Relaxed structures from a DFT study of interstitial H near the interface of GeO2 on Ge(001)

They can include metastable forms and reference structures, such as a clean host or a free molecule. Learned potentials proposed many of the starting structures, and made any amorphous part.

A periodic cell (Ge124H7O63, charge +1), relaxed in HSE06:
194
Lattice="11.3532 0 0 0 11.3532 0 0.4811 -0.3806 28.5721" pbc="T T T"
O 4.976 4.886 0.129
H 4.309 9.323 0.07
O 5.818 0.48 0.609
O 3.162 2.828 0.848
O 8.576 8.264 0.788
H 11.141 5.422 1.006
Ge 7.202 1.353 1.333
Ge 2.027 7.436 1.308
Ge 9.772 9.482 1.329
Ge 1.96 1.673 1.478
Ge 4.273 4.042 1.519
Ge 10.171 4.364 1.533
Ge 3.847 9.188 1.507
Ge 7.439 7.144 1.628
Ge 0.184 8.39 2.675
Ge 3.032 11.188 2.732
Ge 8.611 11.196 2.667
Ge 0.167 2.764 2.778
Ge 5.901 2.785 2.831
Ge 2.938 5.635 2.766
Ge 5.729 8.367 2.86
Ge 8.716 5.608 3.006
Ge 10.072 1.264 4.106
Ge 4.482 1.258 4.172
Ge 1.544 4.204 4.213
Ge 1.515 9.871 4.165
Ge 7.187 9.862 4.18
Ge 7.255 4.166 4.31
Ge 4.398 6.912 4.282
Ge 10.199 7.037 4.27
Ge 3.016 2.725 5.544
Ge 8.705 2.692 5.605
Ge 2.962 8.42 5.589
Ge 8.672 8.455 5.577
Ge 0.109 11.25 5.605
Ge 5.812 5.54 5.712
Ge 0.189 5.584 5.697
Ge 5.852 11.256 5.668
Ge 1.571 1.326 6.977
Ge 10.1 4.13 7.043
Ge 7.272 7.017 7.014
Ge 4.403 9.816 7.027
Ge 7.288 1.309 7.065
Ge 4.396 4.098 7.071
Ge 1.605 7.002 7.08
Ge 10.064 9.839 7.054
Ge 2.979 -0.098 8.405
Ge 0.183 2.722 8.447
Ge 8.67 5.576 8.418
Ge 5.845 8.408 8.447
Ge 8.679 -0.104 8.5
Ge 5.848 2.708 8.469
Ge 3.009 5.557 8.486
Ge 0.146 8.406 8.455
Ge 7.266 4.168 9.846
Ge 1.591 9.827 9.839
Ge 4.398 1.29 9.852
Ge 10.132 1.309 9.89
Ge 1.583 4.129 9.897
Ge 4.453 6.976 9.884
Ge 10.078 6.971 9.866
Ge 7.245 9.82 9.899
Ge 8.709 2.778 11.248
Ge 0.2 -0.138 11.286
Ge 5.78 -0.128 11.283
Ge 3.022 2.707 11.309
Ge 5.851 5.537 11.301
Ge 11.499 5.556 11.28
Ge 3.025 8.428 11.259
Ge 8.673 8.388 11.304
Ge 7.212 1.376 12.571
Ge 1.595 6.997 12.633
Ge 1.636 1.239 12.723
Ge 4.43 4.135 12.746
Ge 10.113 4.146 12.739
Ge 7.244 6.962 12.72
Ge 10.138 9.798 12.701
Ge 4.39 9.822 12.769
Ge 8.629 -0.044 13.9
Ge 5.861 2.689 14.145
Ge 11.578 2.668 14.08
Ge 2.967 5.591 14.082
Ge 8.692 5.593 14.145
Ge 0.251 8.371 14.135
Ge 5.796 8.36 14.142
Ge 3.004 -0.137 14.28
Ge 7.319 9.847 15.328
Ge 10.078 1.231 15.377
Ge 1.634 4.099 15.487
Ge 7.287 4.137 15.537
Ge 10.194 6.943 15.553
Ge 4.292 7.009 15.602
Ge 4.537 1.228 15.668
Ge 1.584 9.754 15.743
Ge 9.186 8.926 16.561
Ge 10.911 10.75 16.729
Ge 8.963 2.871 16.783
Ge 5.652 5.417 16.825
Ge 3.353 3.016 16.898
Ge 11.359 5.242 16.883
Ge 6.046 11.095 16.951
O 10.109 4.078 17.33
Ge 3.001 8.37 17.296
O 4.516 4.229 17.496
H 6.94 0.603 17.844
O 6.408 6.416 18.12
H 0.614 5.62 18.213
O 8.435 8.781 18.182
O 8.434 2.164 18.328
O 10.84 0.13 18.363
O 2.588 2.451 18.397
Ge 4.744 9.676 18.478
O 2.15 7.379 18.576
O 10.721 7.453 19.322
O 3.989 11.002 19.373
O 6.737 3.924 19.585
O 1.148 9.68 19.642
Ge 6.462 7.138 19.678
Ge 9.26 8.37 19.653
Ge 8.232 3.017 19.819
Ge 1.001 7.95 19.767
O 5.537 8.645 19.77
Ge 11.142 10.749 19.901
Ge 2.632 3.007 20.038
O 9.616 3.99 20.193
O 3.842 4.241 20.284
O 1.115 3.748 20.419
O 8.021 7.433 20.436
O 9.781 9.806 20.504
Ge 5.5 4.419 20.728
Ge 3.973 0.267 20.979
O 11.636 0.624 20.995
O 5.728 6.146 20.951
O 2.948 1.649 21.085
O 7.995 1.907 21.146
Ge 10.965 3.861 21.282
O 1.259 7.548 21.448
O 5.596 0.642 21.495
H 5.487 8.498 21.591
O 3.451 10.315 22.026
Ge 6.569 1.932 22.143
O 10.912 5.371 22.106
O 5.845 3.522 22.181
O 10.701 2.676 22.52
Ge 11.308 1.054 22.649
O 5.576 8.521 22.576
Ge 0.412 6.718 22.738
O 10.148 -0.06 23.264
Ge 4.301 9.651 23.367
O 10.415 7.543 23.535
O 7.685 6.404 23.58
O 1.349 1.023 23.696
O 3.389 2.943 23.671
Ge 6.094 7.082 23.707
O 6.964 1.616 23.794
O 4.607 6.166 23.822
O 1.679 6.29 23.863
H 3.983 3.537 24.136
O 3.215 8.634 24.218
O 5.055 10.866 24.307
Ge 9.219 6.719 24.533
Ge 2.089 2.301 24.629
Ge 3.147 6.915 24.558
O 7.933 10.443 24.612
Ge 6.605 0.205 24.728
Ge 9.568 -0.276 24.901
O 0.919 3.56 24.879
O 6.005 8.206 25.03
O 9.991 5.261 25.085
O 10.424 9.759 25.625
H 9.575 1.002 25.717
O 8.658 7.647 25.904
Ge 11.181 4.329 25.981
O 2.791 1.623 26.071
O 3.103 6.595 26.262
O 6.444 0.738 26.371
Ge 7.031 8.009 26.441
O 1.643 10.352 26.412
O 10.326 3.036 26.79
O 0.593 7.796 26.84
Ge 11.562 9.485 26.893
Ge 2.633 0.24 27.105
O 0.789 5.154 27.19
O 6.375 6.584 27.176
Ge 1.753 6.616 27.434
O 6.809 9.449 27.376
O 4.17 10.828 27.445
Ge 5.903 10.955 27.575
O 8.081 4.351 27.678
Ge 9.321 3.23 28.228
Ge 6.918 5.445 28.41
O 10.888 9.897 28.448
O 1.768 0.681 28.544
O 8.579 1.66 28.541

A periodic cell (Ge124H7O63, net moment 1 μB), relaxed in HSE06:
194
Lattice="11.3532 0 0 0 11.3532 0 0.4811 -0.3806 28.5721" pbc="T T T"
O 5.019 4.872 0.127
H 4.369 9.258 0.097
O 5.92 0.373 0.603
O 8.586 8.265 0.833
O 3.172 2.839 0.855
H 11.14 5.441 1.06
Ge 7.231 1.327 1.329
Ge 2.049 7.451 1.329
Ge 9.779 9.487 1.344
Ge 1.963 1.676 1.451
Ge 4.295 4.048 1.511
Ge 3.869 9.183 1.524
Ge 10.174 4.374 1.571
Ge 7.43 7.13 1.607
Ge 0.198 8.395 2.682
Ge 3.037 11.192 2.716
Ge 8.632 11.197 2.693
Ge 0.182 2.765 2.781
Ge 5.911 2.769 2.815
Ge 2.958 5.641 2.766
Ge 5.742 8.356 2.873
Ge 8.7 5.614 3.018
Ge 10.088 1.271 4.12
Ge 4.482 1.259 4.163
Ge 1.56 4.207 4.209
Ge 1.522 9.881 4.165
Ge 7.195 9.859 4.186
Ge 7.251 4.156 4.31
Ge 4.407 6.91 4.294
Ge 10.196 7.045 4.268
Ge 3.023 2.728 5.544
Ge 8.707 2.694 5.61
Ge 2.964 8.423 5.589
Ge 8.677 8.459 5.584
Ge 0.119 11.254 5.614
Ge 5.814 5.532 5.719
Ge 0.19 5.587 5.687
Ge 5.849 11.256 5.663
Ge 1.575 1.335 6.98
Ge 10.1 4.139 7.041
Ge 7.271 7.018 7.014
Ge 4.4 9.822 7.027
Ge 7.282 1.31 7.064
Ge 4.393 4.1 7.079
Ge 1.599 7.007 7.077
Ge 10.065 9.845 7.059
Ge 2.976 -0.092 8.408
Ge 0.18 2.729 8.446
Ge 8.668 5.582 8.421
Ge 5.84 8.411 8.443
Ge 8.671 -0.101 8.501
Ge 5.844 2.71 8.473
Ge 3.001 5.562 8.485
Ge 11.494 8.409 8.458
Ge 7.259 4.176 9.847
Ge 1.581 9.836 9.84
Ge 4.391 1.296 9.858
Ge 10.123 1.317 9.885
Ge 1.574 4.137 9.899
Ge 4.442 6.986 9.88
Ge 10.068 6.98 9.871
Ge 7.235 9.823 9.899
Ge 8.7 2.783 11.245
Ge 5.769 -0.126 11.285
Ge 11.537 -0.131 11.285
Ge 3.01 2.714 11.312
Ge 5.84 5.551 11.297
Ge 11.487 5.562 11.282
Ge 3.014 8.437 11.257
Ge 8.659 8.396 11.31
Ge 7.205 1.378 12.567
Ge 1.578 7.011 12.628
Ge 1.617 1.247 12.723
Ge 4.418 4.152 12.74
Ge 10.098 4.152 12.739
Ge 7.223 6.973 12.728
Ge 10.118 9.812 12.706
Ge 4.373 9.831 12.772
Ge 8.61 -0.036 13.918
Ge 5.854 2.702 14.125
Ge 11.556 2.673 14.082
Ge 2.949 5.608 14.073
Ge 8.671 5.594 14.143
Ge 11.584 8.383 14.13
Ge 5.772 8.373 14.153
Ge 2.978 -0.131 14.279
Ge 7.288 9.863 15.349
Ge 10.058 1.246 15.396
Ge 1.608 4.121 15.472
Ge 7.27 4.136 15.537
Ge 10.168 6.956 15.542
Ge 4.513 1.26 15.636
Ge 4.255 7.025 15.607
Ge 1.55 9.762 15.748
Ge 9.159 8.928 16.57
Ge 10.876 10.751 16.741
Ge 8.952 2.888 16.812
Ge 5.634 5.43 16.8
Ge 6 -0.208 16.941
Ge 3.33 3.04 16.869
Ge 11.341 5.268 16.876
O 10.096 4.106 17.341
Ge 2.956 8.389 17.31
O 4.484 4.255 17.482
H 6.9 0.654 17.826
O 6.459 6.429 18.035
H 0.615 5.674 18.188
O 8.44 8.761 18.192
O 2.548 2.424 18.33
O 10.772 0.1 18.378
O 8.453 2.167 18.355
Ge 4.685 9.733 18.449
O 2.122 7.426 18.614
O 10.712 7.441 19.378
O 3.899 10.971 19.419
O 6.673 3.877 19.524
Ge 6.412 7.146 19.611
O 5.551 8.685 19.636
Ge 9.226 8.328 19.682
O 1.085 9.702 19.698
Ge 8.178 3.014 19.846
Ge 0.983 7.969 19.841
Ge 11.054 10.743 19.936
Ge 2.523 2.973 19.979
O 0.994 3.725 20.276
O 9.521 4.027 20.26
O 3.757 4.166 20.254
O 7.964 7.378 20.408
O 9.707 9.778 20.533
Ge 5.422 4.4 20.645
O 5.55 6.134 20.749
Ge 3.85 0.279 21.02
O 11.477 0.669 20.994
O 2.758 1.617 21.033
O 7.924 1.905 21.165
Ge 10.931 3.897 21.278
O 5.478 0.74 21.435
H 5.397 8.791 21.441
O 1.281 7.579 21.51
O 5.819 3.583 22.136
O 10.978 5.416 22.067
Ge 6.482 1.963 22.152
O 3.305 10.444 22.157
O 5.536 8.743 22.406
O 10.753 2.746 22.563
Ge 11.264 1.089 22.671
Ge 0.473 6.712 22.82
O 10.071 0.024 23.301
Ge 4.316 9.626 23.324
O 3.473 2.791 23.636
Ge 6.249 6.793 23.586
O 10.486 7.499 23.649
O 1.307 0.981 23.707
O 6.885 1.602 23.788
H 3.865 3.623 23.925
O 7.872 6.022 23.942
O 1.746 6.246 23.911
O 4.623 6.002 23.985
O 3.249 8.591 24.194
O 5.028 10.811 24.371
Ge 2.168 2.198 24.615
Ge 3.237 6.889 24.593
Ge 6.564 0.179 24.732
Ge 9.344 6.628 24.694
O 7.933 10.457 24.666
O 6.155 8.078 24.84
Ge 9.558 -0.258 24.951
O 1.103 3.51 24.99
O 10.272 5.272 25.263
O 10.514 9.798 25.597
H 9.577 0.989 25.811
O 2.87 1.435 26.01
O 8.765 7.649 26.012
Ge 11.385 4.267 26.114
O 3.116 6.729 26.332
Ge 7.062 7.948 26.315
O 6.43 0.717 26.386
O 1.729 10.151 26.556
O 10.467 2.991 26.893
Ge 11.542 9.423 26.929
O 0.48 7.71 26.997
Ge 2.662 0.137 27.128
O 6.396 6.546 27.12
O 1.003 5.068 27.332
O 6.75 9.362 27.293
Ge 1.794 6.638 27.488
O 4.195 10.812 27.601
Ge 5.936 10.892 27.564
O 8.136 4.33 27.674
Ge 9.371 3.219 28.252
Ge 6.949 5.439 28.353
O 1.767 0.707 28.514
O 10.83 9.916 28.45
O 8.623 1.651 28.559

A periodic cell (Ge124H7O63, charge -1), relaxed in HSE06:
194
Lattice="11.3532 0 0 0 11.3532 0 0.4811 -0.3806 28.5721" pbc="T T T"
H 4.368 9.255 0.095
O 5.021 4.892 0.151
O 6.012 0.271 0.569
O 3.166 2.861 0.87
O 8.591 8.291 0.853
H 11.133 5.457 1.064
Ge 7.243 1.304 1.307
Ge 2.063 7.456 1.339
Ge 1.948 1.692 1.425
Ge 9.789 9.504 1.358
Ge 4.298 4.062 1.522
Ge 3.869 9.192 1.523
Ge 10.164 4.395 1.582
Ge 7.422 7.142 1.573
Ge 0.207 8.398 2.683
Ge 3.022 11.203 2.697
Ge 8.64 11.208 2.708
Ge 0.179 2.78 2.777
Ge 5.912 2.754 2.794
Ge 2.965 5.655 2.78
Ge 5.745 8.365 2.863
Ge 8.682 5.636 3.012
Ge 4.47 1.264 4.15
Ge 10.091 1.287 4.125
Ge 1.559 4.217 4.209
Ge 1.518 9.892 4.162
Ge 7.192 9.866 4.185
Ge 7.245 4.154 4.293
Ge 4.415 6.924 4.297
Ge 10.187 7.057 4.264
Ge 3.019 2.735 5.54
Ge 8.701 2.705 5.608
Ge 2.961 8.435 5.586
Ge 8.672 8.469 5.586
Ge 0.118 11.264 5.615
Ge 5.814 5.533 5.712
Ge 0.18 5.596 5.682
Ge 5.837 11.262 5.655
Ge 1.573 1.343 6.98
Ge 10.093 4.149 7.04
Ge 7.268 7.021 7.01
Ge 4.393 9.831 7.027
Ge 7.271 1.319 7.056
Ge 4.388 4.108 7.076
Ge 1.591 7.017 7.071
Ge 10.059 9.856 7.059
Ge 2.969 -0.085 8.41
Ge 0.172 2.737 8.443
Ge 8.661 5.589 8.422
Ge 5.833 8.415 8.437
Ge 8.66 -0.093 8.498
Ge 5.836 2.717 8.472
Ge 2.992 5.57 8.48
Ge 11.486 8.417 8.458
Ge 7.25 4.183 9.847
Ge 1.571 9.844 9.841
Ge 4.382 1.303 9.859
Ge 10.113 1.326 9.881
Ge 1.565 4.145 9.896
Ge 4.432 6.996 9.876
Ge 10.058 6.988 9.872
Ge 7.225 9.827 9.895
Ge 8.69 2.788 11.246
Ge 5.759 -0.124 11.283
Ge 11.523 -0.123 11.284
Ge 2.997 2.72 11.31
Ge 5.828 5.561 11.293
Ge 11.475 5.567 11.281
Ge 3.003 8.444 11.258
Ge 8.647 8.402 11.311
Ge 7.196 1.377 12.564
Ge 1.564 7.018 12.627
Ge 1.601 1.254 12.725
Ge 4.404 4.162 12.732
Ge 10.088 4.157 12.74
Ge 7.209 6.981 12.731
Ge 10.105 9.82 12.707
Ge 4.36 9.837 12.775
Ge 8.597 -0.034 13.926
Ge 5.84 2.708 14.106
Ge 11.542 2.678 14.091
Ge 2.931 5.612 14.07
Ge 8.657 5.597 14.142
Ge 11.57 8.391 14.129
Ge 5.753 8.377 14.161
Ge 2.959 -0.126 14.282
Ge 10.044 1.249 15.408
Ge 7.267 9.87 15.359
Ge 1.597 4.128 15.479
Ge 7.253 4.131 15.524
Ge 10.151 6.965 15.537
Ge 4.494 1.283 15.619
Ge 4.228 7.024 15.608
Ge 1.532 9.764 15.756
Ge 9.14 8.93 16.575
Ge 8.929 2.891 16.817
Ge 5.625 5.434 16.78
Ge 10.855 10.748 16.753
Ge 5.968 -0.18 16.927
Ge 3.321 3.049 16.881
Ge 11.325 5.28 16.874
O 10.071 4.122 17.316
Ge 2.933 8.389 17.322
O 4.479 4.263 17.485
H 6.872 0.681 17.81
O 6.51 6.463 17.935
H 0.592 5.687 18.188
O 8.45 8.767 18.2
O 2.537 2.393 18.318
O 10.729 0.07 18.393
O 8.444 2.178 18.359
Ge 4.663 9.753 18.425
O 2.097 7.443 18.629
O 10.707 7.431 19.389
O 3.855 10.922 19.443
O 6.701 3.924 19.514
Ge 6.393 7.145 19.536
O 5.624 8.727 19.527
Ge 9.208 8.292 19.697
O 1.05 9.704 19.735
Ge 8.182 3.033 19.857
Ge 0.968 7.968 19.885
Ge 2.502 2.901 19.99
Ge 11.005 10.727 19.965
O 9.543 4.029 20.247
O 0.985 3.686 20.263
O 3.766 4.044 20.264
O 7.941 7.303 20.359
O 5.354 6.146 20.503
Ge 5.413 4.413 20.621
O 9.669 9.744 20.558
Ge 3.838 0.245 21.048
O 11.387 0.683 20.995
O 2.667 1.524 21.023
O 7.932 1.922 21.172
O 5.443 0.871 21.295
Ge 10.938 3.9 21.286
H 5.598 9.082 21.32
O 1.271 7.579 21.546
Ge 6.468 1.99 22.134
O 5.874 3.639 22.118
O 11.013 5.423 22.052
O 3.393 10.437 22.232
O 5.823 9.058 22.262
O 10.752 2.759 22.579
Ge 11.28 1.107 22.685
Ge 0.472 6.709 22.874
Ge 4.491 9.523 23.288
O 10.117 0.034 23.352
Ge 6.303 6.463 23.429
O 1.367 1.017 23.654
O 3.517 2.895 23.66
O 10.461 7.475 23.671
O 6.833 1.556 23.758
H 3.833 3.781 23.927
O 1.702 6.237 23.994
O 3.377 8.405 23.97
O 7.962 5.825 24.114
O 4.529 5.666 24.177
O 5.067 10.686 24.463
Ge 2.221 2.225 24.588
Ge 3.291 6.767 24.6
Ge 6.575 0.14 24.731
O 6.129 7.9 24.676
O 7.971 10.452 24.685
Ge 9.352 6.595 24.766
Ge 9.59 -0.275 24.99
O 1.095 3.467 25.014
O 10.42 5.407 25.468
O 10.571 9.787 25.621
H 9.609 0.957 25.872
O 2.906 1.391 25.955
O 8.719 7.688 26.012
Ge 11.474 4.274 26.183
Ge 6.978 7.891 26.17
O 6.45 0.71 26.383
O 3.098 6.921 26.357
O 1.77 10.103 26.629
O 10.522 3.007 26.949
Ge 11.556 9.415 26.982
Ge 2.669 0.147 27.12
O 6.354 6.524 27.089
O 11.794 7.704 27.182
O 6.601 9.297 27.173
O 1.163 5.032 27.378
Ge 1.828 6.661 27.511
Ge 5.933 10.863 27.529
O 8.128 4.314 27.68
O 4.196 10.911 27.709
Ge 9.378 3.23 28.261
Ge 6.942 5.452 28.31
O 1.749 0.773 28.474
O 10.822 9.97 28.479
O 8.652 1.652 28.567

A periodic cell (Ge124H7O63, charge -1), relaxed in HSE06:
194
Lattice="11.3532 0 0 0 11.3532 0 0.4811 -0.3806 28.5721" pbc="T T T"
O 8.195 2.036 -0.002
H 4.362 9.264 0.091
O 5.011 4.9 0.151
O 5.906 0.455 0.548
O 3.167 2.865 0.868
O 8.589 8.272 0.87
H 11.152 5.469 1.08
Ge 7.231 1.345 1.306
Ge 2.035 7.461 1.338
Ge 1.96 1.687 1.429
Ge 9.771 9.504 1.366
Ge 4.291 4.068 1.527
Ge 3.861 9.185 1.516
Ge 10.18 4.396 1.571
Ge 7.432 7.131 1.628
Ge 0.197 8.414 2.693
Ge 3.035 11.203 2.7
Ge 8.611 11.212 2.695
Ge 0.181 2.774 2.771
Ge 5.918 2.783 2.808
Ge 2.949 5.658 2.776
Ge 5.735 8.365 2.872
Ge 8.708 5.624 3.032
Ge 10.078 1.287 4.112
Ge 4.479 1.273 4.15
Ge 1.553 4.216 4.207
Ge 1.52 9.903 4.164
Ge 7.182 9.87 4.187
Ge 7.249 4.167 4.312
Ge 4.4 6.925 4.298
Ge 10.197 7.062 4.276
Ge 3.021 2.741 5.537
Ge 8.704 2.707 5.61
Ge 2.957 8.442 5.588
Ge 8.67 8.474 5.584
Ge 0.112 11.273 5.608
Ge 5.81 5.546 5.717
Ge 0.188 5.599 5.688
Ge 5.839 11.271 5.659
Ge 1.57 1.351 6.974
Ge 10.095 4.154 7.038
Ge 7.266 7.033 7.011
Ge 4.393 9.839 7.023
Ge 7.276 1.323 7.059
Ge 4.389 4.113 7.075
Ge 1.596 7.022 7.074
Ge 10.06 9.862 7.054
Ge 2.969 -0.077 8.402
Ge 0.175 2.746 8.439
Ge 8.662 5.596 8.416
Ge 5.834 8.428 8.436
Ge 8.665 -0.087 8.496
Ge 5.839 2.723 8.469
Ge 2.998 5.578 8.481
Ge 11.488 8.424 8.454
Ge 7.254 4.19 9.841
Ge 1.577 9.851 9.832
Ge 4.384 1.31 9.852
Ge 10.117 1.334 9.877
Ge 1.567 4.154 9.892
Ge 4.438 7.005 9.873
Ge 10.06 6.994 9.865
Ge 7.228 9.837 9.893
Ge 8.694 2.798 11.241
Ge 5.762 -0.113 11.279
Ge 11.534 -0.112 11.272
Ge 3.002 2.73 11.301
Ge 5.836 5.569 11.285
Ge 11.478 5.576 11.275
Ge 8.65 8.409 11.303
Ge 3.009 8.452 11.252
Ge 7.197 1.392 12.559
Ge 1.57 7.025 12.619
Ge 1.608 1.266 12.714
Ge 4.409 4.172 12.72
Ge 10.093 4.167 12.736
Ge 7.216 6.987 12.723
Ge 10.116 9.829 12.684
Ge 4.367 9.845 12.769
Ge 8.613 -0.024 13.899
Ge 5.841 2.727 14.103
Ge 11.552 2.69 14.083
Ge 2.94 5.618 14.06
Ge 8.663 5.607 14.14
Ge 11.575 8.404 14.111
Ge 5.76 8.379 14.15
Ge 2.968 -0.109 14.269
Ge 7.293 9.872 15.322
Ge 10.05 1.259 15.389
Ge 1.612 4.134 15.476
Ge 7.25 4.152 15.525
Ge 10.165 6.976 15.526
Ge 4.5 1.298 15.611
Ge 4.234 7.025 15.599
Ge 1.537 9.78 15.729
Ge 9.155 8.939 16.561
Ge 10.863 10.76 16.731
Ge 8.936 2.905 16.795
Ge 5.631 5.452 16.802
Ge 5.993 -0.177 16.871
Ge 3.32 3.05 16.896
Ge 11.339 5.292 16.864
O 10.077 4.138 17.29
Ge 2.932 8.406 17.286
O 4.489 4.261 17.487
H 6.887 0.674 17.774
O 6.501 6.488 17.952
H 0.588 5.694 18.188
O 8.467 8.783 18.183
O 8.478 2.196 18.346
O 2.483 2.409 18.312
Ge 4.686 9.76 18.348
O 10.743 0.082 18.371
O 2.077 7.468 18.586
O 3.921 11.039 19.276
O 10.701 7.446 19.417
O 6.745 3.953 19.498
O 5.626 8.778 19.467
Ge 6.348 7.198 19.555
Ge 9.192 8.309 19.694
O 1.053 9.725 19.744
Ge 8.225 3.063 19.837
Ge 0.975 7.988 19.864
Ge 11.002 10.744 19.947
Ge 2.518 2.846 20.007
O 3.788 3.992 20.218
O 9.589 4.056 20.24
O 1.035 3.668 20.364
O 5.301 6.133 20.442
O 7.914 7.337 20.359
O 9.661 9.771 20.542
Ge 5.422 4.404 20.577
Ge 3.925 0.175 20.944
O 11.382 0.714 20.968
O 2.741 1.453 21.017
O 7.974 1.943 21.141
O 5.524 0.776 21.285
Ge 10.954 3.926 21.319
O 1.329 7.562 21.509
O 3.527 10.197 21.955
Ge 6.499 1.965 22.087
O 5.833 3.581 22.067
O 11.013 5.449 22.105
H 6.392 5.882 22.414
O 5.619 8.296 22.481
O 10.724 2.773 22.597
Ge 11.245 1.117 22.659
Ge 0.534 6.738 22.857
Ge 4.494 9.393 23.194
O 10.082 0.034 23.308
Ge 6.195 6.879 23.524
O 3.465 2.843 23.626
O 1.319 1.002 23.651
O 6.91 1.569 23.715
O 10.629 7.601 23.723
H 3.814 3.7 23.902
O 7.983 6.378 23.911
O 1.779 6.241 23.96
O 4.624 6.047 24.12
O 5.099 10.758 24.124
O 3.264 8.626 24.168
Ge 6.569 0.129 24.634
Ge 2.167 2.21 24.584
Ge 3.252 6.947 24.645
Ge 9.419 6.783 24.747
O 7.967 10.439 24.669
O 6.155 8.076 24.921
Ge 9.563 -0.229 24.956
O 1.088 3.501 24.994
O 10.288 5.354 25.292
O 10.55 9.862 25.622
H 9.559 1.028 25.801
O 2.864 1.395 25.955
Ge 11.389 4.311 26.099
O 8.839 7.716 26.149
O 6.38 0.685 26.285
Ge 7.107 7.959 26.339
O 3.078 6.858 26.397
O 1.747 10.095 26.634
O 10.47 3.031 26.883
Ge 11.522 9.439 26.973
Ge 2.669 0.126 27.105
O 11.757 7.72 27.104
O 6.427 6.574 27.177
O 1.025 5.076 27.333
O 6.774 9.371 27.346
Ge 1.76 6.668 27.515
Ge 5.945 10.897 27.517
O 4.202 10.824 27.601
O 8.116 4.311 27.699
Ge 9.388 3.237 28.247
Ge 6.957 5.445 28.376
O 1.778 0.747 28.48
O 10.805 9.964 28.485
